Relaxed structures from a DFT study of AlMe2Cl adsorbed on hydroxylated bixbyite Y2O3(111), with 3.1 bridging OH per nm²

They can include metastable forms and reference structures, such as a clean host or a free molecule. Learned potentials proposed many of the starting structures, and made any amorphous part.

A slab (AlC2ClH18O78Y48), relaxed in r2SCAN+rVV10 with the first 49 atoms held:
148
Lattice="14.9658 0 0 -7.4829 12.9608 0 0 0 32" pbc="T T F"
H -1.825 3.313 5.002
H 5.525 9.718 5.001
H -3.696 12.884 5
H 0.259 6.599 5.153
H -1.896 9.438 5.152
H 1.629 9.884 5.155
O -1.912 3.443 5.949
O 5.454 9.578 5.948
O -3.539 12.895 5.947
O 0.044 6.606 6.089
O -1.782 9.615 6.089
O 1.737 9.692 6.09
O 3.625 6.319 6.573
O -3.821 6.657 6.573
O 0.195 12.936 6.573
O 10.947 0.073 6.771
O 9.253 3.142 6.771
O 2.075 3.438 6.77
O 5.58 3.372 6.772
O 7.615 6.438 6.772
O 9.425 9.44 6.77
Y -1.958 5.545 7.085
Y 3.656 8.487 7.086
Y -1.699 11.879 7.085
Y 3.739 2.058 7.239
Y 7.326 2.067 7.162
Y 11.31 2.204 7.24
Y 9.509 5.306 7.162
Y 5.612 5.577 7.162
Y 7.397 8.688 7.24
Y 1.765 5.472 7.426
Y -0.001 8.637 7.362
Y -3.624 8.691 7.426
Y 1.857 11.748 7.427
Y 0.221 2.395 7.503
Y -5.519 11.567 7.505
Y 5.295 11.95 7.504
O 1.839 0.818 7.775
O 13.335 1.179 7.775
O 7.274 10.954 7.776
O 5.481 0.798 8.087
O 11.531 4.343 8.086
O -0.264 4.528 8.118
O 5.435 7.81 8.087
O 3.69 10.464 8.118
O -3.429 10.92 8.118
O -1.657 7.545 8.301
O 1.773 7.75 8.301
O -0.12 10.617 8.302
O 7.57 2.312 9.309
O 5.698 5.242 9.307
O 9.169 5.389 9.304
O 11.026 1.925 9.477
O 3.638 2.442 9.479
O 7.778 8.581 9.474
O 2.042 5.161 9.644
O -4.04 8.608 9.642
O 1.982 12.157 9.643
O 0.234 2.143 9.736
O -5.725 11.68 9.738
O 5.503 12.08 9.732
Y 2.1 0.943 10.102
Y 13.094 1.341 10.111
Y 7.252 10.662 10.112
Y 5.616 1.353 10.188
Y 10.995 4.191 10.188
Y 5.835 7.422 10.189
Y 0.008 4.323 10.326
Y -3.729 10.775 10.334
Y 3.728 10.797 10.325
Y 7.481 4.321 10.36
Y 9.133 1.223 10.482
Y 3.965 4.45 10.489
Y 1.867 7.306 10.546
Y 9.342 7.292 10.479
Y -2.106 7.669 10.53
Y 0.215 10.944 10.537
O -0.224 6.48 10.918
O 1.958 9.533 10.924
O -1.744 9.883 10.906
O 4.033 0.02 11.024
O 12.935 3.468 11.006
O 5.489 9.459 11.002
O 7.177 0.083 11.215
O 11.309 6.185 11.18
O 3.935 6.707 11.19
O 5.777 3.238 11.385
O 9.277 3.388 11.389
O 7.385 6.329 11.388
O 13.185 0.862 12.347
O 7.627 10.984 12.34
O 1.661 1.089 12.357
O 0.281 4.115 12.534
O 3.78 11.141 12.517
O 9.544 0.824 12.589
O 3.433 4.286 12.591
O 9.47 7.843 12.564
O -3.988 10.672 12.568
O -1.846 7.789 12.839
O 0.164 10.708 12.825
O 1.627 7.48 12.861
Y -1.758 3.156 13.216
Y -0.205 6.238 13.165
Y 2.162 9.691 13.18
Y -1.934 9.934 13.178
Y 5.623 9.855 13.208
Y -3.939 12.916 13.187
Y 7.476 12.949 13.295
Y 3.641 6.447 13.427
Y -3.754 6.575 13.433
Y 0.176 12.938 13.417
Y 9.365 3.071 13.542
Y 5.451 3.343 13.534
Y 7.636 6.58 13.54
Y 11.343 0.137 13.576
Y 1.952 3.092 13.586
Y 9.188 9.713 13.582
O 7.353 2.202 13.877
O -2.072 5.191 13.859
O 9.38 5.264 13.91
O 5.702 5.508 13.914
O 4.001 8.585 13.859
O 3.827 1.948 14.082
O 11.355 2.308 14.086
O 7.279 8.677 14.079
O -1.977 12.167 14.116
O -5.721 11.986 14.531
O -0.046 2.032 14.557
O 2.077 11.884 14.63
O 5.748 11.898 14.559
O 1.876 5.213 14.696
O -4.007 8.622 14.691
H -0.263 2.033 15.493
H 5.853 11.688 15.491
H -5.507 12.125 15.46
H 1.775 5.363 15.64
H -3.607 8.746 15.557
H 1.885 11.743 15.562
Cl -1.067 9.816 15.923
Al -1.814 12.01 15.87
H 8.021 0.417 16.08
C 7.105 0.175 16.628
H 3.425 0.001 16.722
H -4.146 11.179 16.681
H 6.668 1.146 16.889
C -3.497 12.034 16.895
H -0.048 12.675 17.567
H -3.292 12 17.97

A slab (AlC2ClH18O78Y48), relaxed in r2SCAN+rVV10 with the first 49 atoms held:
148
Lattice="14.9658 0 0 -7.4829 12.9608 0 0 0 32" pbc="T T F"
H -1.825 3.313 5.002
H 5.525 9.718 5.001
H -3.696 12.884 5
H 0.259 6.599 5.153
H -1.896 9.438 5.152
H 1.629 9.884 5.155
O -1.912 3.443 5.949
O 5.454 9.578 5.948
O -3.539 12.895 5.947
O 0.044 6.606 6.089
O -1.782 9.615 6.089
O 1.737 9.692 6.09
O 3.625 6.319 6.573
O -3.821 6.657 6.573
O 0.195 12.936 6.573
O 10.947 0.073 6.771
O 9.253 3.142 6.771
O 2.075 3.438 6.77
O 5.58 3.372 6.772
O 7.615 6.438 6.772
O 9.425 9.44 6.77
Y -1.958 5.545 7.085
Y 3.656 8.487 7.086
Y -1.699 11.879 7.085
Y 3.739 2.058 7.239
Y 7.326 2.067 7.162
Y 11.31 2.204 7.24
Y 9.509 5.306 7.162
Y 5.612 5.577 7.162
Y 7.397 8.688 7.24
Y 1.765 5.472 7.426
Y -0.001 8.637 7.362
Y -3.624 8.691 7.426
Y 1.857 11.748 7.427
Y 0.221 2.395 7.503
Y -5.519 11.567 7.505
Y 5.295 11.95 7.504
O 1.839 0.818 7.775
O 13.335 1.179 7.775
O 7.274 10.954 7.776
O 5.481 0.798 8.087
O 11.531 4.343 8.086
O -0.264 4.528 8.118
O 5.435 7.81 8.087
O 3.69 10.464 8.118
O -3.429 10.92 8.118
O -1.657 7.545 8.301
O 1.773 7.75 8.301
O -0.12 10.617 8.302
O 7.575 2.315 9.306
O 5.713 5.246 9.308
O 9.177 5.42 9.318
O 11.027 1.93 9.477
O 3.645 2.445 9.473
O 7.78 8.578 9.486
O 2.05 5.155 9.637
O 1.991 12.147 9.641
O 0.228 2.146 9.729
O -4.046 8.607 9.654
O -5.738 11.684 9.738
O 5.509 12.078 9.735
Y 2.106 0.948 10.11
Y 13.095 1.344 10.112
Y 7.262 10.66 10.117
Y 5.621 1.34 10.188
Y 10.994 4.198 10.191
Y 5.842 7.414 10.188
Y 0.011 4.317 10.321
Y -3.738 10.793 10.326
Y 3.726 10.805 10.31
Y 7.49 4.318 10.358
Y 9.133 1.214 10.486
Y 3.976 4.439 10.481
Y 1.878 7.292 10.529
Y 9.339 7.309 10.532
Y -2.098 7.686 10.534
Y 0.218 10.931 10.54
O -0.214 6.48 10.898
O 1.975 9.521 10.909
O -1.756 9.906 10.913
O 4.03 0.021 11.001
O 12.931 3.477 11.007
O 5.489 9.461 10.999
O 7.191 0.058 11.188
O 11.299 6.209 11.209
O 3.946 6.701 11.176
O 5.79 3.23 11.384
O 9.278 3.385 11.385
O 7.39 6.328 11.42
O 13.189 0.859 12.342
O 1.644 1.114 12.332
O 7.624 10.922 12.388
O 0.277 4.117 12.525
O -4.057 10.66 12.535
O 3.781 11.129 12.524
O 9.545 0.82 12.582
O 3.432 4.286 12.573
O 9.408 7.856 12.673
O -1.81 7.786 12.815
O 1.647 7.465 12.85
O 0.2 10.634 12.856
Y -0.194 6.234 13.142
Y 2.173 9.651 13.145
Y -1.752 3.153 13.216
Y 5.584 9.91 13.168
Y -1.978 9.999 13.172
Y -3.85 12.924 13.219
Y -7.468 12.954 13.286
Y 3.654 6.421 13.408
Y -3.705 6.587 13.432
Y 0.092 12.893 13.426
Y 9.366 3.028 13.535
Y 5.459 3.325 13.534
Y 11.331 0.148 13.581
Y 1.954 3.08 13.571
Y 7.675 6.506 13.578
Y 9.265 9.776 13.665
O 4.04 8.564 13.838
O 7.354 2.185 13.909
O -2.058 5.196 13.87
O 9.414 5.238 13.887
O 5.712 5.494 13.896
O -1.939 12.143 13.86
O 3.823 1.981 14.08
O 11.364 2.306 14.092
O 7.215 8.685 14.293
O -0.049 2.031 14.545
O 5.752 11.909 14.54
O -5.658 12.079 14.505
O -3.696 8.762 14.606
O 1.884 5.216 14.685
O 2.041 11.958 14.687
H -0.26 2.007 15.483
H 5.814 11.632 15.46
H -5.613 12.036 15.465
H 1.798 5.342 15.634
H -3.759 8.822 15.565
H 1.989 11.816 15.636
Al 7.078 8.572 16.059
H 8.381 6.254 16.228
H 4.694 9.606 16.218
H 6.635 6.008 16.367
C 7.449 6.704 16.6
Cl 8.96 9.747 16.607
C 5.565 9.538 16.88
H 5.825 10.546 17.225
H 7.561 6.696 17.69
H 5.224 9.005 17.774
